Relaxed surfaces of ZnBe3Se4 (I-42m)

Miller indices refer to the conventional cell with roughly a = 5.3 Å, c = 10.6 Å. A slab's termination, or an adsorbate's site, needn't be the most stable one. Unless it was free, the lattice is the bulk crystal's, which may come from another functional.

A (110) slab (9 Be, 12 Se and 3 Zn atoms), relaxed in r2SCAN with the first 8 atoms held:
24
Lattice="6.4664 0 0 -2.131 6.1051 0 0 0 23.4147" pbc="T T F"
Se 3.294 2.252 10.714
Be 3.233 0 10.829
Be -1.065 3.053 10.829
Se -1.004 5.305 10.944
Be 0 0 12.701
Se -0.109 2.233 12.701
Zn 2.168 3.053 12.701
Se 2.191 5.473 12.701
Se -0.993 5.297 6.827
Se 3.232 2.297 7.05
Be 2.948 0.175 7.523
Be 5.141 3.264 7.523
Be 2.187 3.038 8.887
Zn -2.081 6.07 8.864
Se 0.038 2.393 8.977
Se 2.089 5.281 8.977
Se -0.987 5.293 14.447
Be -1.048 3.047 14.621
Be 1.113 6.091 14.621
Se 3.299 2.249 14.718
Zn 6.18 0.203 16.042
Be 1.873 3.262 15.991
Se -0.044 2.489 16.532
Se 1.971 5.326 16.532

A (102) slab (18 Be, 24 Se and 6 Zn atoms), relaxed in r2SCAN:
48
Lattice="5.2947 0 0 0 14.944 0 0 0 23.4852" pbc="T T F"
Se 1.521 7.479 6.827
Se 1.196 3.873 6.94
Se 1.266 14.756 6.977
Se 1.319 11.148 7.056
Zn 2.339 1.864 7.457
Be 2.358 5.606 7.51
Be 2.374 9.332 7.526
Be 2.354 12.982 7.558
Zn 0.107 7.453 8.804
Se 4.105 13.043 8.847
Be 0.084 3.709 8.87
Be 0.055 11.171 8.895
Be 0.081 14.898 8.858
Se 4.138 1.824 9.024
Se 3.98 5.484 8.961
Se 3.965 9.405 8.976
Se 1.479 3.709 10.684
Se 1.3 0.064 10.779
Be 2.728 1.822 10.819
Be 2.72 5.577 10.828
Se 1.302 11.063 10.809
Se 1.453 7.421 10.868
Be 2.708 9.292 10.858
Zn 2.712 13.037 10.85
Zn 0.065 3.688 12.635
Be 0.06 7.432 12.627
Se 4.1 9.304 12.617
Se 3.947 1.717 12.706
Se 3.949 5.662 12.676
Be 0.073 11.148 12.658
Be 0.08 14.903 12.666
Se 4.127 13.016 12.801
Se 1.318 7.319 14.509
Se 1.333 11.241 14.524
Se 1.491 14.901 14.461
Be 2.728 1.827 14.627
Se 1.457 3.682 14.638
Be 2.702 5.554 14.591
Be 2.732 13.016 14.615
Zn 2.755 9.272 14.681
Be 5.001 3.742 15.927
Be 5.022 7.392 15.959
Be 5.006 11.119 15.976
Zn 4.987 14.861 16.028
Se 3.966 5.577 16.429
Se 3.913 1.969 16.508
Se 3.844 12.851 16.545
Se 4.169 9.246 16.658
